Relaxed structures: Pbcn FeAl3Si2(001) on Fm-3m K2Te(110)

4 cells of FeAl3Si2(001) on 3 of K2Te(110), with [110] along [001]; the film is strained by +1.4% and −4.4% in the plane and +1.0% along its normal. The learned potential PET-MAD placed the film on the substrate, for up to three pairs of terminations. DFT then relaxed up to 6 Å on each side of the interface, with the rest of the substrate held and the rest of the film rigid, and the same atoms of each slab alone.

The strained slab of Pbcn FeAl3Si2(001) alone (72 Al, 24 Fe and 48 Si atoms), relaxed in r2SCAN+rVV10:
144
Lattice="0 8.1311 0 -17.2487 0 0 0 0 26.88" pbc="T T F"
Al -9.155 3.219 6.948
Al -0.531 3.219 6.948
Al -13.467 7.284 6.948
Al -4.843 7.284 6.948
Al -10.465 0.459 7.01
Al -1.841 0.459 7.01
Al -14.777 4.524 7.01
Al -6.153 4.525 7.01
Si -13.468 1.721 7.241
Si -4.843 1.721 7.241
Si -9.155 5.787 7.241
Si -0.531 5.787 7.241
Si -16.482 0.466 7.304
Si -7.858 0.466 7.304
Si -12.17 4.531 7.304
Si -3.546 4.531 7.304
Fe -15.627 2.459 8.067
Fe -11.363 2.498 8.063
Fe -7.003 2.459 8.067
Fe -2.739 2.498 8.063
Fe -11.315 6.524 8.067
Fe -2.69 6.525 8.067
Fe -15.675 6.564 8.063
Fe -7.051 6.564 8.063
Si -12.103 0.413 8.923
Si -3.478 0.413 8.923
Si -16.415 4.478 8.923
Si -7.79 4.478 8.923
Si -9.227 1.797 8.977
Si -0.603 1.797 8.977
Si -13.54 5.862 8.977
Si -4.915 5.862 8.977
Al -14.684 0.397 9.096
Al -6.06 0.397 9.096
Al -13.559 3.324 9.147
Al -4.935 3.324 9.147
Al -10.372 4.463 9.096
Al -1.747 4.463 9.096
Al -9.247 7.39 9.147
Al -0.623 7.39 9.147
Al -15.731 2.4 10.396
Al -11.426 2.413 10.394
Al -7.106 2.4 10.396
Al -2.802 2.413 10.394
Al -15.738 6.478 10.394
Al -11.418 6.465 10.396
Al -7.114 6.478 10.394
Al -2.794 6.465 10.396
Al -12.434 0.349 11.682
Al -3.81 0.349 11.682
Al -9.294 1.521 11.651
Al -0.67 1.521 11.651
Al -16.746 4.414 11.682
Al -8.122 4.414 11.682
Al -13.607 5.586 11.651
Al -4.982 5.586 11.651
Si -13.6 3.049 11.812
Si -4.976 3.049 11.812
Si -9.288 7.114 11.812
Si -0.664 7.114 11.812
Si -15.022 0.343 11.878
Si -6.398 0.343 11.878
Si -10.71 4.409 11.878
Si -2.086 4.409 11.878
Fe -15.792 2.366 12.75
Fe -11.476 2.367 12.754
Fe -7.168 2.366 12.75
Fe -2.852 2.367 12.754
Fe -15.788 6.432 12.754
Fe -11.48 6.431 12.75
Fe -7.164 6.432 12.754
Fe -2.856 6.431 12.75
Si -10.709 0.34 13.632
Si -2.085 0.34 13.632
Si -15.021 4.405 13.632
Si -6.397 4.405 13.632
Si -9.286 3.054 13.686
Si -0.662 3.054 13.686
Si -13.598 7.119 13.686
Si -4.974 7.119 13.686
Al -16.772 0.35 13.816
Al -8.148 0.35 13.816
Al -13.588 1.519 13.849
Al -4.963 1.519 13.849
Al -12.46 4.416 13.816
Al -3.836 4.416 13.816
Al -9.276 5.584 13.849
Al -0.651 5.584 13.849
Al -15.741 2.427 15.109
Al -11.417 2.384 15.114
Al -7.117 2.427 15.109
Al -2.792 2.384 15.114
Al -15.729 6.45 15.114
Al -7.105 6.45 15.114
Al -11.429 6.493 15.109
Al -2.805 6.493 15.109
Al -10.263 0.403 16.404
Al -1.639 0.403 16.404
Al -9.273 3.331 16.351
Al -0.648 3.331 16.351
Al -14.575 4.469 16.404
Al -5.951 4.469 16.404
Al -13.585 7.397 16.351
Al -4.96 7.397 16.351
Si -13.54 1.835 16.546
Si -4.916 1.835 16.546
Si -9.228 5.9 16.546
Si -0.603 5.9 16.546
Si -16.339 0.42 16.633
Si -7.715 0.42 16.633
Si -12.027 4.486 16.633
Si -3.402 4.486 16.633
Fe -15.612 2.505 17.448
Fe -6.988 2.505 17.448
Fe -11.3 6.57 17.448
Fe -2.676 6.57 17.448
Fe -11.269 2.462 17.466
Fe -2.644 2.462 17.466
Fe -15.581 6.528 17.466
Fe -6.956 6.528 17.466
Si -12.19 0.464 18.115
Si -3.565 0.464 18.115
Si -16.502 4.53 18.115
Si -7.877 4.53 18.115
Si -9.073 1.766 18.367
Si -0.449 1.766 18.367
Si -13.385 5.832 18.367
Si -4.761 5.832 18.367
Al -14.736 0.454 18.669
Al -6.112 0.454 18.669
Al -13.373 3.243 18.672
Al -4.749 3.243 18.672
Al -10.424 4.519 18.669
Al -1.8 4.519 18.669
Al -9.061 7.308 18.672
Al -0.437 7.308 18.672
Al -11.107 1.887 19.925
Al -2.482 1.887 19.925
Al -15.818 2.916 19.916
Al -7.194 2.916 19.916
Al -15.419 5.952 19.925
Al -6.794 5.952 19.925
Al -11.506 6.982 19.916
Al -2.882 6.982 19.916
